Y3SiF5 (P-62m)

Y3SiF5 was built from Y3CF5 (P-62m; itself a randomly generated crystal) by replacing C by Si.

We optimised the atoms and lattice with plane-wave PBEsol in VASP, keeping the symmetry. We then ran the hybrid HSE06@PBE (GPAW) and mBJ (VASP) on the result. For comparison we relaxed it with the machine-learned potential PET-MAD-S 1.6.

Computing times, on virtual CPUs of a shared server
Method | k-points | One run
PBEsol (VASP) | 5×5×8 | not given
mBJ (VASP) | 5×5×8 | not given
HSE06@PBE (GPAW) | 3×3×4 | 3.7 min on 2 CPUs
PET-MAD-S 1.6 | n/a | under 1 s on 1 CPU
One run is the wall time to compute the 9-atom cell from scratch, at fixed geometry with those k-points, plus any analysis of its bands, orbitals and charges, which differs between methods.

The crystal is hexagonal (P-62m). Its primitive cell in POSCAR format:
Y3SiF5
1.0
6.8491 0 0
-3.4246 5.9315 0
0 0 3.7964
Si F Y
1 5 3
Direct
0 0 0
0.5188 0.5188 0
0.3333 0.6667 0.5
0 0.4812 0
0.4812 0 0
0.6667 0.3333 0.5
0.6738 0.6738 0.5
0 0.3262 0.5
0.3262 0 0.5

Y has 4 F at 2.17 to 2.31 and 2 Si at 2.93 Å.

At 0 K, PET-MAD-S 1.6 finds it unstable, with imaginary vibration in a supercell of 72 atoms (down to 64i cm⁻¹).

Property | Method and value
Band gap (eV) | PBEsol gives 0.09, HSE06@PBE gives 0.75, mBJ gives 1.12
Formation energy (eV/atom) | PBEsol gives −3.015, PET-MAD-S 1.6 gives −3.270
Volume per atom (Å³) | PBEsol gives 17.14, PET-MAD-S 1.6 gives 17.48
Bulk modulus (GPa) | PET-MAD-S 1.6 gives 61